Relaxed structures from a DFT study of interstitial H at the intrinsic stacking fault on (111) in InSb (F-43m)

They can include metastable forms and reference structures, such as a clean host or a free molecule. Learned potentials proposed many of the starting structures, and made any amorphous part.

A guest at one site (HIn60Sb60, charge +1), relaxed in r2SCAN:
121
Lattice="13.9059 -8.0286 0 0 16.0572 0 0 0 18.9448" pbc="T T T"
In 13.904 0.009 0.002
In 6.96 12.035 0.002
Sb 6.96 -4.017 2.835
Sb 11.586 -4.009 2.824
Sb 0.009 0.004 2.821
Sb 4.639 -0.002 2.82
Sb 9.276 0.003 2.828
Sb 2.318 4.018 2.82
Sb 6.974 4.025 2.811
Sb 11.599 4.023 2.83
Sb 0.002 8.035 2.835
Sb 4.641 8.03 2.828
Sb 9.284 8.033 2.83
Sb 2.322 12.037 2.824
In 4.652 2.685 3.715
In 9.279 -5.352 3.774
In 13.902 -5.346 3.752
In 6.959 -1.337 3.757
In 11.592 -1.336 3.766
In 9.284 2.681 3.757
In 2.322 6.695 3.757
In 6.964 6.698 3.757
In 11.602 6.697 3.774
In 0.006 10.71 3.774
In 4.64 10.706 3.766
In 2.322 14.711 3.752
Sb 9.296 -5.347 6.614
Sb 2.333 -1.338 6.591
Sb 6.966 -1.343 6.598
Sb 11.596 -1.331 6.605
Sb 0.008 2.689 6.591
Sb 4.709 2.718 6.556
Sb 9.306 2.692 6.596
Sb 2.321 6.703 6.598
Sb 6.985 6.712 6.596
Sb 11.61 6.702 6.617
Sb 0.018 10.723 6.614
Sb 4.646 10.706 6.605
In 2.392 1.38 7.393
In 4.646 -2.674 7.54
In 6.993 1.341 7.498
In 11.612 1.343 7.548
In 0.008 5.36 7.54
In 4.659 5.384 7.498
In 6.97 9.383 7.548
In 11.611 -6.685 7.578
In 9.283 -2.672 7.556
In 9.29 5.363 7.552
In 2.328 9.375 7.556
In 0.017 13.396 7.578
H 0.585 0.337 9.548
Sb 1.948 1.124 10.231
Sb 9.258 -2.696 10.406
Sb 13.887 -2.643 10.394
Sb 6.989 1.275 10.36
Sb 11.561 1.308 10.397
Sb 13.896 5.297 10.43
Sb 4.6 5.415 10.36
Sb 9.279 5.357 10.403
Sb 2.295 9.364 10.406
Sb 6.914 9.357 10.397
Sb 11.536 9.385 10.43
Sb 4.656 13.346 10.394
In 13.799 -5.27 11.414
In 6.95 -1.387 11.395
In 11.557 -1.351 11.374
In 13.865 2.632 11.37
In 9.283 2.686 11.363
In 2.275 6.711 11.395
In 6.969 6.695 11.363
In 11.603 6.698 11.366
In 4.609 10.683 11.374
In 9.213 10.69 11.37
In 2.336 14.584 11.414
In 5.044 2.911 11.503
Sb 13.881 -5.336 14.241
Sb 6.95 -1.349 14.232
Sb 11.579 -1.342 14.218
Sb 9.269 2.675 14.209
Sb 13.896 2.663 14.215
Sb 2.308 6.692 14.232
Sb 6.952 6.689 14.209
Sb 11.586 6.688 14.212
Sb 4.628 10.697 14.218
Sb 9.255 10.701 14.215
Sb 2.32 14.688 14.241
Sb 4.624 2.669 14.264
In 9.272 -2.686 15.169
In 13.895 -2.661 15.184
In 2.267 1.308 15.151
In 6.974 1.322 15.172
In 11.583 1.331 15.166
In 13.888 5.335 15.164
In 4.632 5.377 15.172
In 9.27 5.352 15.156
In 2.31 9.372 15.169
In 6.945 9.364 15.166
In 11.565 9.358 15.164
In 4.644 13.362 15.184
Sb 11.589 -6.688 17.998
Sb 9.269 -2.677 18.001
Sb 13.902 -2.668 18.013
Sb 2.324 1.341 17.987
Sb 6.958 1.339 18.003
Sb 11.586 1.341 18
Sb 4.639 5.355 18.003
Sb 9.28 5.357 17.99
Sb 2.317 9.364 18.001
Sb 6.955 9.362 18
Sb 0.003 13.379 17.998
Sb 4.641 13.372 18.013
In 11.585 -4.014 18.937
In 0.002 0.001 18.93
In 4.639 -0.004 18.931
In 9.276 -0.002 18.94
In 2.317 4.018 18.931
In 6.967 4.021 18.925
In 11.592 4.017 18.941
In 4.637 8.033 18.94
In 9.275 8.029 18.941
In 2.317 12.039 18.937

A guest at one site (HIn60Sb60, charge +1), relaxed in r2SCAN:
121
Lattice="13.9059 -8.0286 0 0 16.0572 0 0 0 18.9448" pbc="T T T"
In 4.607 -0.008 0.001
In 2.296 3.995 0.001
H 1.651 0.954 2.149
Sb 0.254 0.147 2.724
Sb 6.957 -3.999 2.822
Sb 11.56 -3.982 2.815
Sb 4.66 -0.02 2.842
Sb 9.294 0.008 2.816
Sb 2.312 4.047 2.842
Sb 6.939 4.007 2.823
Sb 11.617 3.959 2.784
Sb 0.015 8.025 2.822
Sb 4.653 8.046 2.816
Sb 9.236 8.082 2.784
Sb 2.331 12.003 2.815
In 9.266 -5.311 3.801
In 13.87 -5.228 3.841
In 6.989 -1.326 3.775
In 11.602 -1.316 3.782
In 4.614 2.664 3.775
In 9.252 2.671 3.774
In 2.346 6.716 3.775
In 6.939 6.677 3.774
In 0.033 10.68 3.801
In 4.661 10.707 3.782
In 2.407 14.626 3.841
In 11.203 6.468 3.933
Sb 9.257 -5.338 6.626
Sb 6.966 -1.33 6.61
Sb 11.595 -1.336 6.615
Sb 4.645 2.683 6.61
Sb 9.279 2.682 6.609
Sb 2.33 6.699 6.61
Sb 6.961 6.696 6.609
Sb 0.005 10.687 6.626
Sb 4.64 10.71 6.614
Sb 2.337 -1.339 6.656
Sb 0.008 2.694 6.656
Sb 11.621 6.71 6.682
In 11.578 -6.639 7.58
In 4.665 -2.679 7.578
In 9.276 -2.66 7.572
In 6.958 1.342 7.56
In 11.584 1.334 7.57
In 2.338 1.35 7.573
In 9.259 5.346 7.58
In 0.012 5.38 7.578
In 4.641 5.356 7.56
In 2.334 9.364 7.572
In 6.946 9.366 7.57
In 0.039 13.347 7.581
Sb 11.589 -6.686 10.422
Sb 4.646 -2.676 10.42
Sb 9.275 -2.671 10.416
Sb 2.322 1.341 10.416
Sb 6.957 1.339 10.406
Sb 11.588 1.339 10.414
Sb 0.005 5.362 10.42
Sb 4.637 5.356 10.406
Sb 9.269 5.352 10.422
Sb 2.324 9.369 10.416
Sb 6.953 9.367 10.414
Sb 0.003 13.38 10.422
In 4.643 2.681 11.35
In 9.266 -5.347 11.357
In 2.326 -1.337 11.356
In 6.959 -1.333 11.365
In 11.59 -1.336 11.366
In 0.004 2.684 11.356
In 9.27 2.671 11.362
In 2.324 6.694 11.364
In 6.947 6.694 11.362
In 11.589 6.691 11.359
In 0.002 10.699 11.357
In 4.638 10.706 11.366
Sb 9.264 -5.344 14.203
Sb 2.323 -1.334 14.203
Sb 6.953 -1.335 14.212
Sb 11.589 -1.337 14.212
Sb 0.006 2.68 14.203
Sb 4.648 2.684 14.195
Sb 9.269 2.671 14.211
Sb 2.32 6.69 14.212
Sb 6.947 6.692 14.211
Sb 11.587 6.69 14.207
Sb 0.003 10.696 14.203
Sb 4.636 10.706 14.212
In 11.585 -6.682 15.12
In 4.636 -2.675 15.148
In 9.27 -2.671 15.149
In 2.335 1.349 15.125
In 11.59 1.339 15.148
In 0.001 5.354 15.147
In 9.266 5.35 15.133
In 2.321 9.364 15.149
In 6.954 9.368 15.148
In 0.005 13.375 15.12
In 6.95 1.338 15.157
In 4.633 5.351 15.157
Sb 11.552 -6.669 17.96
Sb 4.638 -2.676 17.987
Sb 9.263 -2.675 17.988
Sb 2.303 1.331 17.955
Sb 6.928 1.329 17.997
Sb 11.579 1.325 17.987
Sb 4.615 5.336 17.997
Sb 9.245 5.338 17.974
Sb 0.001 5.355 17.987
Sb 2.314 9.36 17.988
Sb 6.937 9.366 17.987
Sb 0 13.34 17.96
In 13.86 8.003 18.794
In 11.588 -3.997 18.921
In 9.254 0.001 18.925
In 13.904 0.001 18.932
In 6.932 4.003 18.933
In 11.569 4.011 18.88
In 4.627 8.015 18.925
In 9.258 8.014 18.88
In 2.332 12.034 18.922
In 6.952 12.041 18.932

A guest at one site (HIn60Sb60, charge +1), relaxed in r2SCAN:
121
Lattice="13.9059 -8.0286 0 0 16.0572 0 0 0 18.9448" pbc="T T T"
In 0.004 0.033 0.003
In 4.627 0.033 0.002
H 2.306 2.114 2.144
Sb 2.316 3.726 2.727
Sb 11.545 -4.003 2.817
Sb 4.662 -0.008 2.843
Sb 9.257 -0.008 2.823
Sb 13.838 0.008 2.786
Sb 6.992 4.025 2.817
Sb 11.581 3.994 2.817
Sb 4.695 8.034 2.786
Sb 9.277 8.021 2.823
Sb 13.872 8.021 2.844
Sb 6.956 12.022 2.817
Sb 2.316 12.061 2.824
In 13.778 -5.379 3.845
In 6.957 -1.372 3.775
In 11.547 -1.351 3.803
In 2.314 -1.31 3.777
In 4.757 2.648 3.843
In 9.281 2.656 3.783
In 6.988 6.677 3.803
In 11.577 6.658 3.776
In 0.002 10.729 3.776
In 4.628 10.726 3.775
In 9.257 10.685 3.784
In 2.313 7.136 3.931
Sb 6.95 -1.35 6.61
Sb 11.567 -1.329 6.628
Sb 9.266 2.672 6.616
Sb 13.903 2.67 6.61
Sb 6.968 6.699 6.628
Sb 11.585 6.679 6.611
Sb 4.632 10.698 6.61
Sb 9.27 10.701 6.616
Sb 2.315 14.711 6.611
Sb 13.892 -5.365 6.659
Sb 4.644 2.663 6.658
Sb 2.315 6.655 6.681
In 9.257 -2.685 7.573
In 13.855 -2.689 7.583
In 2.316 1.319 7.574
In 6.968 1.318 7.58
In 11.583 1.348 7.572
In 4.682 5.339 7.582
In 9.279 5.343 7.573
In 13.904 5.35 7.562
In 11.568 9.346 7.58
In 2.315 9.383 7.58
In 6.953 9.377 7.572
In 4.633 13.378 7.562
Sb 9.266 -2.68 10.417
Sb 13.9 -2.676 10.424
Sb 2.315 1.335 10.418
Sb 6.955 1.331 10.422
Sb 11.585 1.34 10.415
Sb 9.269 5.349 10.417
Sb 4.635 5.352 10.423
Sb 13.901 5.351 10.407
Sb 2.314 9.37 10.423
Sb 6.95 9.369 10.415
Sb 11.579 9.36 10.422
Sb 4.634 13.38 10.407
In 13.898 -5.358 11.358
In 6.949 -1.344 11.366
In 11.578 -1.335 11.359
In 4.636 2.67 11.358
In 9.268 2.675 11.367
In 13.897 2.681 11.363
In 2.314 6.691 11.361
In 6.956 6.693 11.359
In 11.585 6.685 11.366
In 4.636 10.709 11.363
In 9.266 10.704 11.367
In 2.314 14.711 11.351
Sb 13.904 -5.354 14.205
Sb 9.268 -5.349 14.214
Sb 6.948 -1.335 14.213
Sb 11.577 -1.331 14.204
Sb 4.633 2.674 14.205
Sb 9.269 2.68 14.214
Sb 13.9 2.685 14.212
Sb 2.316 6.696 14.209
Sb 6.961 6.697 14.204
Sb 11.589 6.693 14.213
Sb 4.637 10.714 14.212
Sb 2.316 14.709 14.197
In 11.586 -6.687 15.149
In 13.896 -2.672 15.123
In 2.316 1.323 15.127
In 6.951 1.342 15.149
In 11.586 1.342 15.149
In 4.642 5.356 15.122
In 2.316 9.377 15.135
In 6.951 9.371 15.149
In 4.633 -2.668 15.158
In 9.265 -2.673 15.151
In 9.273 5.356 15.151
In -0.001 13.389 15.158
Sb 11.584 -6.689 17.989
Sb 9.264 -2.666 17.989
Sb 13.867 -2.652 17.963
Sb 4.629 -2.647 17.998
Sb 6.952 1.34 17.988
Sb 2.315 1.358 17.957
Sb 11.579 1.356 17.988
Sb 4.67 5.377 17.962
Sb 9.273 5.362 17.989
Sb 2.315 9.399 17.975
Sb 6.958 9.384 17.988
Sb 0.002 13.411 17.998
In 2.317 4.072 18.796
In 6.943 -3.997 18.926
In 11.571 -4.018 18.923
In 9.27 0.006 18.933
In 6.966 4.01 18.924
In 11.595 4.032 18.926
In 9.267 8.034 18.933
In 0.004 8.052 18.882
In 4.627 8.052 18.882
In 2.316 12.071 18.934

A guest at one site (HIn60Sb60, charge +1), relaxed in r2SCAN:
121
Lattice="13.9059 -8.0286 0 0 16.0572 0 0 0 18.9448" pbc="T T T"
In 11.584 -4.007 0.004
In 13.904 0.016 0.004
In 9.259 8.029 0.004
Sb 6.953 -4.011 2.827
Sb 11.591 -4.011 2.838
Sb 0.004 0.002 2.824
Sb 4.637 0.003 2.814
Sb 9.271 0.005 2.827
Sb 2.322 4.016 2.824
Sb 6.966 4.021 2.819
Sb 11.593 4.018 2.83
Sb 0 8.034 2.835
Sb 4.638 8.029 2.831
Sb 9.269 8.032 2.835
Sb 2.322 12.034 2.819
In 4.651 2.682 3.739
In 2.324 14.71 3.739
In 9.269 -5.348 3.764
In 6.954 -1.334 3.76
In 11.587 -1.332 3.765
In 0.007 2.676 3.762
In 9.277 2.68 3.765
In 2.319 6.693 3.762
In 6.954 6.691 3.769
In 11.59 6.695 3.762
In 0.004 10.71 3.769
In 4.639 10.705 3.765
Sb 9.262 -5.342 6.603
Sb 6.954 -1.334 6.601
Sb 11.578 -1.331 6.603
Sb -0.001 2.68 6.614
Sb 4.668 2.689 6.576
Sb 9.279 2.682 6.603
Sb 2.32 6.697 6.604
Sb 6.957 6.69 6.607
Sb 11.587 6.692 6.604
Sb 0.005 10.708 6.607
Sb 4.638 10.7 6.603
Sb 2.326 14.69 6.576
In 2.343 1.327 7.424
In 11.578 -6.685 7.523
In 13.901 -2.664 7.522
In 6.97 1.339 7.547
In 11.594 1.345 7.55
In 4.636 5.357 7.541
In 6.954 9.365 7.55
In 0 13.385 7.542
In 4.647 13.372 7.546
In 9.267 -2.67 7.556
In 9.273 5.354 7.556
In 2.32 9.371 7.556
Sb 2.663 1.145 10.282
Sb 9.274 -2.673 10.407
Sb 13.904 -2.58 10.381
Sb 7 1.33 10.4
Sb 11.597 1.364 10.399
Sb 13.893 5.345 10.395
Sb 4.64 5.375 10.395
Sb 9.275 5.359 10.407
Sb 11.507 9.325 10.382
Sb 2.318 9.365 10.407
Sb 6.939 9.354 10.399
Sb 4.67 13.349 10.399
H 1.23 1.967 10.844
In 6.962 -1.34 11.374
In 11.559 -1.291 11.369
In 4.763 2.74 11.399
In 9.293 2.691 11.368
In 2.343 6.707 11.401
In 6.963 6.692 11.371
In 11.59 6.665 11.401
In 0.009 10.702 11.37
In 4.636 10.683 11.368
In 9.22 10.714 11.37
In 2.331 14.585 11.398
In 13.447 -5.085 11.537
Sb 9.259 -5.344 14.216
Sb 6.955 -1.334 14.217
Sb 11.58 -1.325 14.216
Sb 4.652 2.693 14.229
Sb 9.272 2.684 14.213
Sb 2.319 6.696 14.238
Sb 6.955 6.697 14.216
Sb 11.588 6.694 14.237
Sb -0.001 10.707 14.216
Sb 4.634 10.706 14.213
Sb 2.316 14.703 14.228
Sb 13.885 -5.336 14.298
In 2.345 1.327 15.136
In 4.648 -2.68 15.166
In 9.27 -2.67 15.167
In 13.895 -2.635 15.193
In 6.967 1.337 15.166
In 11.586 1.35 15.166
In 13.899 5.345 15.177
In 4.643 5.37 15.177
In 9.266 5.355 15.166
In 2.317 9.378 15.166
In 6.946 9.37 15.166
In 11.551 9.363 15.193
Sb 4.636 -2.674 17.998
Sb 9.27 -2.671 18.002
Sb 13.901 -2.662 18.02
Sb 2.311 1.346 17.977
Sb 6.955 1.343 17.998
Sb 11.586 1.345 18
Sb 4.638 5.358 18.007
Sb 9.273 5.359 17.998
Sb 2.317 9.368 17.998
Sb 6.95 9.372 18
Sb 11.577 9.37 18.021
Sb 0.001 13.382 18.007
In 6.953 -4.01 18.939
In -0.001 0.005 18.933
In 4.633 0.006 18.924
In 9.271 0.005 18.939
In 2.317 4.02 18.933
In 6.96 4.019 18.933
In 11.587 4.019 18.942
In 4.635 8.035 18.942
In 2.321 12.041 18.933

A guest at one site (HIn60Sb60, charge +1), relaxed in r2SCAN:
121
Lattice="13.9059 -8.0286 0 0 16.0572 0 0 0 18.9448" pbc="T T T"
Sb 6.956 -4.014 2.828
Sb 11.569 -3.999 2.811
Sb 0 0.002 2.821
Sb 4.64 0.002 2.821
Sb 9.276 0.004 2.828
Sb 2.32 4.02 2.821
Sb 6.977 4.03 2.81
Sb 11.589 4.014 2.828
Sb 0 8.035 2.828
Sb 4.64 8.035 2.828
Sb 9.269 8.033 2.828
Sb 2.32 12.022 2.811
In 13.886 -5.336 3.717
In 4.661 2.693 3.716
In 2.32 14.697 3.717
In 9.271 -5.352 3.77
In 6.96 -1.337 3.754
In 11.592 -1.331 3.77
In 9.276 2.676 3.77
In 13.904 2.679 3.77
In 2.32 6.699 3.754
In 6.954 6.698 3.77
In 11.586 6.691 3.754
In 4.642 10.708 3.77
Sb 9.268 -5.348 6.608
Sb 13.832 -5.306 6.569
Sb 6.97 -1.344 6.595
Sb 11.587 -1.333 6.608
Sb 4.711 2.722 6.568
Sb 9.275 2.681 6.608
Sb 2.319 6.712 6.595
Sb 6.957 6.696 6.608
Sb 11.574 6.685 6.595
Sb 0.001 10.704 6.608
Sb 4.637 10.704 6.608
Sb 2.319 14.635 6.569
In 2.319 1.341 7.005
In 4.674 -2.683 7.56
In 9.281 -2.678 7.567
In 6.982 1.315 7.56
In 11.59 1.341 7.561
In 13.871 5.346 7.56
In 0.012 5.393 7.56
In 4.627 5.392 7.56
In 9.264 5.351 7.568
In 11.563 9.343 7.56
In 2.319 9.38 7.567
In 6.954 9.37 7.561
H 2.319 1.34 9.067
Sb 4.658 -2.685 10.407
Sb 9.271 -2.673 10.414
Sb 6.974 1.329 10.407
Sb 11.59 1.341 10.408
Sb 13.887 5.344 10.407
Sb 0.002 5.379 10.407
Sb 4.636 5.379 10.407
Sb 9.274 5.356 10.414
Sb 2.319 9.368 10.414
Sb 6.954 9.369 10.408
Sb 11.57 9.357 10.407
Sb 2.319 1.341 10.816
In 9.26 -5.346 11.367
In 13.798 -5.287 11.414
In 6.96 -1.339 11.384
In 11.58 -1.328 11.367
In 4.745 2.742 11.415
In 9.283 2.683 11.367
In 13.904 2.667 11.367
In 2.319 6.7 11.384
In 6.963 6.701 11.367
In 11.584 6.69 11.385
In 4.638 10.696 11.367
In 2.319 14.595 11.414
Sb 9.271 -5.347 14.213
Sb 6.954 -1.334 14.225
Sb 11.589 -1.332 14.213
Sb 9.276 2.681 14.213
Sb 2.32 6.692 14.225
Sb 6.958 6.697 14.213
Sb 11.593 6.695 14.225
Sb 0.003 10.706 14.213
Sb 4.639 10.705 14.213
Sb 13.893 -5.34 14.251
Sb 4.654 2.689 14.252
Sb 2.32 14.705 14.251
In 4.649 -2.685 15.174
In 9.275 -2.672 15.156
In 13.903 -2.657 15.174
In 2.321 1.342 15.16
In 6.973 1.339 15.174
In 11.592 1.343 15.157
In 13.899 5.344 15.174
In 4.644 5.372 15.174
In 9.273 5.356 15.156
In 2.321 9.371 15.156
In 6.957 9.371 15.157
In 11.576 9.368 15.174
Sb 11.584 -6.688 18.005
Sb 4.641 -2.678 18.005
Sb 9.267 -2.67 17.991
Sb 2.319 1.341 17.995
Sb 6.961 1.34 18.005
Sb 11.59 1.341 17.993
Sb -0.001 5.362 18.005
Sb 4.64 5.362 18.005
Sb 9.278 5.359 17.991
Sb 13.904 5.35 18.005
Sb 2.32 9.364 17.991
Sb 6.955 9.37 17.993
In 6.959 -4.016 18.938
In 11.583 -4.007 18.923
In -0.001 0.002 18.929
In 4.64 0.002 18.929
In 9.279 0.002 18.939
In 2.32 4.021 18.929
In 6.962 4.022 18.922
In 11.586 4.013 18.938
In 0 8.038 18.938
In 4.639 8.038 18.939
In 9.267 8.031 18.938
In 2.32 12.038 18.923

A guest at one site (HIn60Sb60, charge +1), relaxed in r2SCAN:
121
Lattice="13.9059 -8.0286 0 0 16.0572 0 0 0 18.9448" pbc="T T T"
Sb 0.343 0.201 2.687
Sb 6.955 -4.012 2.824
Sb 11.578 -3.999 2.818
Sb 4.682 0.014 2.82
Sb 9.278 -0.016 2.819
Sb 11.585 3.931 2.799
Sb 6.955 4.018 2.826
Sb 2.351 4.053 2.82
Sb 0 8.033 2.824
Sb 4.622 8.048 2.819
Sb 9.194 8.072 2.799
Sb 2.323 12.03 2.819
H 12.824 7.406 3.276
In 9.271 -5.322 3.803
In 2.441 -1.388 3.813
In 6.976 -1.345 3.781
In 11.595 -1.327 3.782
In 9.243 2.64 3.78
In 4.644 2.684 3.784
In 0.016 2.812 3.813
In 2.32 6.719 3.781
In 6.905 6.689 3.779
In 0.024 10.693 3.803
In 4.646 10.71 3.782
In 11.144 6.437 3.956
Sb 9.25 -5.341 6.628
Sb 2.321 -1.333 6.633
Sb 6.949 -1.336 6.614
Sb 11.586 -1.339 6.615
Sb 0.003 2.681 6.633
Sb 4.639 2.681 6.617
Sb 9.267 2.675 6.615
Sb 13.903 2.657 6.628
Sb 2.315 6.69 6.614
Sb 6.948 6.692 6.615
Sb 4.63 10.707 6.615
Sb 11.579 6.688 6.705
In 11.571 -6.652 7.569
In 4.642 -2.68 7.574
In 9.266 -2.662 7.573
In 13.904 -2.664 7.574
In 2.329 1.347 7.572
In 6.952 1.337 7.566
In 11.576 1.331 7.571
In 9.236 5.335 7.605
In 4.631 5.356 7.566
In 2.325 9.36 7.573
In 6.938 9.364 7.571
In 0.022 13.351 7.569
Sb 11.589 -6.687 10.414
Sb 4.637 -2.676 10.418
Sb 9.271 -2.672 10.417
Sb 2.319 1.341 10.416
Sb 6.953 1.336 10.41
Sb 11.588 1.34 10.415
Sb 9.259 5.348 10.441
Sb -0.001 5.358 10.418
Sb 4.631 5.357 10.41
Sb 2.319 9.369 10.417
Sb 6.952 9.369 10.415
Sb 0.001 13.383 10.414
In 9.269 -5.349 11.359
In 2.32 -1.336 11.361
In 6.952 -1.337 11.364
In 11.587 -1.335 11.364
In 0.001 2.681 11.361
In 4.64 2.681 11.353
In 9.268 2.666 11.368
In 2.316 6.693 11.364
In 6.94 6.697 11.367
In 11.586 6.692 11.356
In 0 10.705 11.359
In 4.635 10.706 11.364
Sb 9.27 -5.345 14.206
Sb 2.322 -1.334 14.209
Sb 6.956 -1.334 14.212
Sb 11.591 -1.334 14.212
Sb 0.003 2.682 14.209
Sb 4.65 2.687 14.199
Sb 9.274 2.674 14.213
Sb 2.32 6.695 14.212
Sb 6.951 6.699 14.213
Sb 11.591 6.695 14.206
Sb 0.004 10.705 14.207
Sb 4.638 10.709 14.212
In 11.588 -6.684 15.137
In 4.64 -2.673 15.148
In 9.274 -2.671 15.149
In 2.334 1.35 15.123
In 0.003 5.359 15.148
In 9.271 5.355 15.133
In 2.322 9.371 15.149
In 0.003 13.381 15.137
In 6.956 1.341 15.151
In 11.594 1.341 15.151
In 4.637 5.358 15.151
In 6.956 9.374 15.151
Sb 11.577 -6.672 17.98
Sb 4.645 -2.675 17.988
Sb 9.274 -2.669 17.988
Sb 6.959 1.341 17.989
Sb 11.595 1.341 17.99
Sb 2.355 1.362 17.96
Sb 9.255 5.346 17.975
Sb 0.004 5.364 17.988
Sb 4.638 5.36 17.989
Sb 2.323 9.37 17.988
Sb 6.956 9.375 17.99
Sb 0.008 13.366 17.98
In 0.017 0.012 18.794
In 6.963 -4.009 18.934
In 11.595 -3.995 18.926
In 4.649 -0.003 18.927
In 9.276 0.006 18.928
In 2.319 4.031 18.927
In 6.943 4.011 18.936
In 11.575 4.025 18.898
In 0.008 8.038 18.934
In 4.641 8.034 18.928
In 9.271 8.016 18.898
In 2.335 12.044 18.926

A guest at one site (HIn60Sb60, charge +1), relaxed in r2SCAN:
121
Lattice="13.9059 -8.0286 0 0 16.0572 0 0 0 18.9448" pbc="T T T"
In 6.969 -4.019 -0.001
In 6.942 4.01 -0.001
In 0.002 8.049 0
H 0 0.001 1.498
Sb 6.954 -4.01 2.83
Sb 11.572 -4 2.826
Sb 4.655 0.014 2.827
Sb 9.272 0.004 2.828
Sb 2.338 4.029 2.826
Sb 6.955 4.019 2.83
Sb 11.59 3.998 2.827
Sb 0.001 8.033 2.831
Sb 4.637 8.033 2.828
Sb 9.255 8.043 2.827
Sb 2.32 12.026 2.827
Sb 0.002 0.005 3.245
In 9.265 -5.344 3.79
In 2.428 -1.397 3.837
In 6.965 -1.338 3.778
In 11.589 -1.323 3.777
In 4.646 2.685 3.789
In 9.264 2.674 3.778
In 0.002 2.808 3.836
In 11.482 6.632 3.837
In 2.321 6.706 3.777
In 6.945 6.69 3.778
In 0.002 10.701 3.79
In 4.646 10.702 3.779
Sb 9.267 -5.346 6.62
Sb 6.955 -1.334 6.612
Sb 11.59 -1.334 6.612
Sb 4.642 2.683 6.62
Sb 9.272 2.681 6.613
Sb 2.319 6.694 6.612
Sb 6.954 6.694 6.612
Sb 0.001 10.702 6.62
Sb 4.637 10.709 6.613
Sb 2.335 -1.344 6.659
Sb 0.001 2.699 6.658
Sb 11.575 6.685 6.659
In 11.58 -6.68 7.57
In 4.659 -2.683 7.586
In 9.273 -2.667 7.56
In 2.329 1.348 7.57
In 6.96 1.339 7.56
In 11.584 1.339 7.56
In 9.252 5.346 7.586
In 0.002 5.381 7.587
In 4.637 5.362 7.56
In 2.325 9.368 7.559
In 6.95 9.367 7.56
In 0.002 13.373 7.571
Sb 11.588 -6.686 10.416
Sb 4.645 -2.678 10.427
Sb 9.273 -2.669 10.406
Sb 2.321 1.342 10.415
Sb 6.957 1.338 10.406
Sb 11.586 1.341 10.406
Sb 0.001 5.365 10.428
Sb 4.635 5.36 10.406
Sb 9.264 5.351 10.427
Sb 2.323 9.369 10.406
Sb 6.952 9.367 10.406
Sb 0.001 13.382 10.416
In 9.265 -5.345 11.343
In 4.643 2.683 11.342
In 0.001 10.7 11.344
In 2.322 -1.337 11.353
In 6.96 -1.333 11.362
In 11.584 -1.331 11.362
In 0.001 2.682 11.353
In 9.27 2.673 11.361
In 2.323 6.698 11.362
In 6.948 6.695 11.361
In 11.586 6.692 11.354
In 4.637 10.701 11.361
Sb 9.252 -5.335 14.191
Sb 2.324 -1.335 14.205
Sb 6.96 -1.332 14.21
Sb 11.587 -1.331 14.21
Sb 0.003 2.683 14.204
Sb 4.66 2.694 14.19
Sb 9.273 2.676 14.21
Sb 2.324 6.698 14.21
Sb 6.952 6.696 14.21
Sb 11.588 6.694 14.205
Sb 0.003 10.685 14.191
Sb 4.639 10.704 14.21
In 11.569 -6.672 15.102
In 4.644 -2.675 15.136
In 2.344 1.356 15.102
In 0.003 5.363 15.135
In 9.269 5.354 15.136
In 0.003 13.36 15.101
In 9.275 -2.668 15.155
In 6.958 1.339 15.154
In 11.588 1.343 15.154
In 4.637 5.361 15.155
In 2.324 9.371 15.154
In 6.955 9.368 15.154
Sb 11.515 -6.644 17.952
Sb 4.658 -2.684 17.976
Sb 9.273 -2.672 17.993
Sb 6.956 1.34 17.993
Sb 11.588 1.341 17.992
Sb 2.394 1.385 17.952
Sb 9.252 5.345 17.976
Sb 0.002 5.381 17.976
Sb 4.636 5.357 17.993
Sb 2.321 9.37 17.993
Sb 6.953 9.369 17.993
Sb 0.002 13.297 17.952
In 0.002 0.003 18.385
In 11.607 -3.973 18.938
In 4.663 -0.028 18.939
In 9.272 0.003 18.94
In 11.55 4.012 18.939
In 2.303 4.056 18.938
In 4.637 8.032 18.94
In 9.247 8.001 18.939
In 2.36 12.041 18.939
